Relaxed structures: InAs/AlSb on In0.875Al0.125As(110)

Each layer is strained to the substrate's lattice, and an alloy is one quasirandom cell.

Bulk InAs, strained in its (110) plane (InAs), relaxed in r2SCAN+rVV10:
{"group": "Imm2", "cell": {"a": 4.267, "b": 4.331, "c": 6.034}, "sites": [["As", "2b", 0, 0.5, 0.2487], ["In", "2a", 0, 0, 0.0013]]}

Bulk AlSb, strained in its (110) plane (AlSb), relaxed in r2SCAN+rVV10:
{"group": "Imm2", "cell": {"a": 4.267, "b": 4.422, "c": 6.034}, "sites": [["Al", "2a", 0, 0, 0.003], ["Sb", "2b", 0, 0.5, 0.247]]}

A superlattice of the two layers (8 Al, 8 As, 8 In and 8 Sb atoms), relaxed in r2SCAN:
32
Lattice="4.2667 0 0 0 6.034 0 0 0 35.0126" pbc="T T T"
As 2.133 4.418 1.033
In 0 5.948 1.094
In 2.133 2.923 3.212
As 0 1.399 3.258
As 2.133 4.416 5.387
In 0 5.944 5.424
As 0 1.404 7.59
In 2.133 2.931 7.564
As 2.133 4.421 9.735
In 0 5.948 9.761
As 0 1.399 11.938
In 2.133 2.927 11.901
As 2.133 4.416 14.067
In 0 5.94 14.113
In 2.133 2.931 16.231
As 0 1.401 16.293
Al 0 0.122 18.376
Sb 2.133 4.618 18.475
Sb 0 1.586 20.61
Al 2.133 3.132 20.666
Al 0 0.115 22.831
Sb 2.133 4.605 22.872
Sb 0 1.584 25.049
Al 2.133 3.128 25.078
Al 0 0.111 27.26
Sb 2.133 4.601 27.289
Sb 0 1.588 29.466
Al 2.133 3.132 29.507
Al 0 0.115 31.672
Sb 2.133 4.603 31.728
Sb 0 1.601 33.863
Al 2.133 3.139 33.962
